Relaxed point defects in Bi3ScO6 (R-3)

Each is one defect in a periodic cell, named by the atoms that it adds and removes. Nearby atoms may have rearranged, and its site needn't be the most stable one. Unless it was free, the lattice is the bulk crystal's, which may come from another functional.

One interstitial Be atom (BeBi18O36Sc6, charge +2), loosely relaxed in r2SCAN:
61
Lattice="5.1101 -8.8509 0 -5.1101 -8.8509 0 0 0 -10.6445" pbc="T T T"
Sc -5.03 -8.81 -10.57
O -0.427 -10.064 -10.061
O -1.315 -13.059 -10.043
O 1.821 -12.31 -9.93
O -3.991 -10.524 -9.752
Bi 0.912 -8.187 -9.378
Bi -2.423 -5.554 -9.27
Bi 1.505 -3.895 -9.291
O -4.007 -7.653 -9.041
Sc 0.033 -11.822 -8.911
Bi -1.076 -15.161 -8.805
O 4.033 -8.771 -8.714
Bi -2.487 -9.413 -8.583
O -0.826 -7.303 -8.54
O -0.666 -4.411 -8.479
O 1.774 -6.171 -8.374
Bi 3.464 -10.841 -8.347
O 0.432 -13.601 -7.852
Be 0.266 -17.141 -7.752
O 1.328 -10.532 -7.769
O -1.708 -11.442 -7.717
Sc 0.02 -5.903 -7.146
O -3.925 -9.321 -6.9
O -0.364 -16.064 -6.704
O 3.744 -10.445 -6.243
O -1.849 -5.843 -6.085
Bi 0.809 -14.264 -5.83
O 1.003 -4.569 -5.812
Bi -2.391 -11.553 -5.67
O 0.541 -7.395 -5.72
Bi 1.524 -9.954 -5.637
Sc 5.021 -8.956 -5.216
Bi -1.62 -7.808 -5.091
Bi 2.346 -6.375 -4.954
O -1.082 -13.148 -4.882
O -0.673 -10.313 -4.891
Bi -0.873 -3.571 -4.904
O 1.677 -11.996 -4.819
O -3.885 -7.597 -4.328
O 3.293 -8.424 -4.153
O 0.407 -1.812 -4.153
Sc 0.011 -11.829 -3.575
O -1.382 -7.047 -3.069
O 1.694 -6.313 -2.934
O -0.553 -4.03 -2.769
O -1.698 -11.562 -2.258
O 1.007 -10.358 -2.301
Bi -3.472 -6.888 -2.289
O 0.619 -13.259 -2.175
Bi 2.606 -8.451 -2.043
Bi 0.785 -2.289 -2.046
Sc -0.034 -5.856 -1.812
Bi -1.616 -13.679 -1.459
Bi -0.88 -9.544 -1.471
Bi 2.402 -12.229 -1.373
O -3.485 -8.831 -1.35
O 4.067 -10.091 -1.166
O 0.462 -7.619 -0.75
O 4.115 -7.196 -0.668
O -1.896 -5.535 -0.739
O 1.233 -4.536 -0.686

One interstitial Be atom (BeBi18O36Sc6), loosely relaxed in r2SCAN:
61
Lattice="5.1101 -8.8509 0 -5.1101 -8.8509 0 0 0 -10.6445" pbc="T T T"
Sc -5.073 -8.876 -10.629
O -0.386 -10.035 -10.091
O 1.809 -12.293 -10.006
O -1.338 -12.886 -9.904
O 0.589 -1.77 -9.491
Bi 0.952 -8.205 -9.323
Bi -2.596 -5.456 -9.269
Bi 1.31 -3.882 -9.224
O -4.083 -7.758 -9.13
O 3.736 -8.711 -9.022
Sc 0.093 -11.644 -8.888
Bi -2.516 -9.275 -8.538
O 1.464 -6.187 -8.505
Bi 3.535 -10.785 -8.428
O -0.777 -4.505 -8.431
O -0.941 -7.576 -8.332
Be -0.252 -16.714 -8.235
Bi -1.381 -14.483 -8.175
O 0.789 -13.346 -7.721
O -1.503 -11.218 -7.692
O 1.31 -10.289 -7.746
Sc -0.087 -6.062 -7.098
O -0.352 -16.298 -6.749
O -3.21 -9.339 -6.458
O 3.939 -10.373 -6.361
O -1.824 -5.875 -5.915
Bi -2.322 -11.499 -5.766
O 0.687 -7.56 -5.772
O 0.904 -4.724 -5.778
Bi 0.957 -14.069 -5.687
Bi 1.513 -9.901 -5.623
Sc -5.058 -8.917 -5.37
Bi -1.655 -7.881 -4.958
Bi 2.405 -6.298 -4.959
O -0.639 -10.357 -4.87
Bi -0.793 -3.567 -4.942
O -1.019 -13.216 -4.753
O 1.65 -12.132 -4.83
O 3.398 -8.464 -4.225
O -3.826 -7.651 -4.198
O 0.539 -1.867 -4.215
Sc -0.038 -11.887 -3.49
O -1.303 -7.158 -2.923
O 1.788 -6.25 -2.903
O -0.492 -4.084 -2.837
O 1.01 -10.449 -2.325
O -1.726 -11.703 -2.228
Bi 2.757 -8.468 -2.183
O 0.623 -13.356 -2.143
Bi -3.534 -6.981 -2.145
Bi 0.855 -2.342 -2.112
Sc -0.031 -5.89 -1.799
Bi -0.805 -9.45 -1.468
Bi 2.44 -12.257 -1.444
O -0.632 -16.226 -1.308
Bi -1.593 -13.693 -1.266
O 4.071 -10.17 -1.314
O -3.381 -9.004 -1.23
O 0.378 -7.632 -0.713
O -1.835 -5.439 -0.696
O 1.201 -4.536 -0.619

One interstitial Be atom (BeBi18O36Sc6, charge +1, atomic moments summing to 0.7 μB), loosely relaxed in r2SCAN:
61
Lattice="5.1101 -8.8509 0 -5.1101 -8.8509 0 0 0 -10.6445" pbc="T T T"
Sc 0.053 -17.608 -10.563
O -0.397 -10.087 -10.095
O -1.313 -13 -9.965
O 1.83 -12.285 -9.965
O 0.99 -1.712 -9.803
Bi 0.895 -8.176 -9.362
Bi -2.501 -5.546 -9.29
Bi 1.409 -3.887 -9.26
O -3.956 -7.691 -9.098
Sc 0.073 -11.767 -8.899
Bi -2.507 -9.414 -8.672
O 4.014 -8.743 -8.741
O -0.911 -7.42 -8.47
O 1.552 -6.2 -8.471
O -0.721 -4.433 -8.463
Bi -1.222 -14.867 -8.402
Bi 3.48 -10.801 -8.351
Be 0.267 -17.111 -7.828
O 0.677 -13.526 -7.79
O 1.351 -10.46 -7.771
O -1.598 -11.388 -7.677
Sc -0.077 -5.957 -7.15
O -3.929 -9.355 -6.981
O -0.249 -16.095 -6.675
O 3.732 -10.414 -6.242
O -1.908 -5.865 -6.042
Bi 0.935 -14.217 -5.759
O 0.955 -4.61 -5.809
Bi -2.369 -11.536 -5.692
O 0.539 -7.411 -5.719
Bi 1.533 -9.969 -5.623
Sc -0.05 -0.104 -5.267
Bi -1.6 -7.86 -5.035
Bi 2.336 -6.306 -4.973
Bi -0.822 -3.548 -4.885
O -1.155 -13.143 -4.832
O 1.624 -12.043 -4.845
O -0.711 -10.307 -4.839
O -3.869 -7.671 -4.279
O 3.302 -8.453 -4.216
O 0.431 -1.821 -4.157
Sc -0.038 -11.856 -3.551
O -1.311 -7.106 -3.057
O 1.737 -6.263 -2.934
O -0.532 -4.039 -2.779
O 1 -10.428 -2.337
O 0.579 -13.308 -2.169
O -1.712 -11.594 -2.208
Bi -3.547 -6.949 -2.24
Bi 2.697 -8.434 -2.131
Bi 0.804 -2.278 -1.996
Sc -0.053 -5.871 -1.814
Bi -0.843 -9.516 -1.489
Bi -1.596 -13.662 -1.367
Bi 2.397 -12.233 -1.41
O -3.419 -8.897 -1.284
O -0.691 -16.146 -1.237
O 4.041 -10.114 -1.173
O -1.896 -5.506 -0.751
O 0.414 -7.602 -0.725
O 1.174 -4.51 -0.642
